Relaxed crystal structures

La5Ga3 (I4/mcm), relaxed in r2SCAN:
{"group": "I4/mcm", "cell": {"a": 8.102, "c": 14.582}, "sites": [["La", "4c", 0, 0, 0], ["La", "16l", 0.1771, 0.6771, 0.1508], ["Ga", "4a", 0, 0, 0.25], ["Ga", "8h", 0.3859, 0.8859, 0]]}

In5Ga3 (I4/mcm), relaxed in r2SCAN:
{"group": "I4/mcm", "cell": {"a": 7.331, "c": 14.075}, "sites": [["In", "4c", 0, 0, 0], ["In", "16l", 0.1624, 0.6624, 0.1559], ["Ga", "4a", 0, 0, 0.25], ["Ga", "8h", 0.3696, 0.8696, 0]]}

Mg5TlGa2 (I4/mcm), relaxed in r2SCAN:
{"group": "I4/mcm", "cell": {"a": 7.135, "c": 13.386}, "sites": [["Mg", "4c", 0, 0, 0], ["Mg", "16l", 0.1681, 0.6681, 0.1435], ["Tl", "4a", 0, 0, 0.25], ["Ga", "8h", 0.3735, 0.8735, 0]]}

NaMg4TlGa2 (I4/mcm), relaxed in r2SCAN:
{"group": "I4/mcm", "cell": {"a": 7.518, "c": 12.611}, "sites": [["Na", "4c", 0, 0, 0], ["Mg", "16l", 0.1734, 0.6734, 0.1415], ["Tl", "4a", 0, 0, 0.25], ["Ga", "8h", 0.3819, 0.8819, 0]]}

Ca5AuGa2 (I4/mcm), relaxed in r2SCAN:
{"group": "I4/mcm", "cell": {"a": 7.795, "c": 15.023}, "sites": [["Ca", "4c", 0, 0, 0], ["Ca", "16l", 0.1744, 0.6744, 0.1444], ["Au", "4a", 0, 0, 0.25], ["Ga", "8h", 0.3867, 0.8867, 0]]}

Mg5Ga2Pb (I4/mcm), relaxed in r2SCAN:
{"group": "I4/mcm", "cell": {"a": 7.186, "c": 13.663}, "sites": [["Mg", "4c", 0, 0, 0], ["Mg", "16l", 0.175, 0.675, 0.1345], ["Pb", "4a", 0, 0, 0.25], ["Ga", "8h", 0.3763, 0.8763, 0]]}
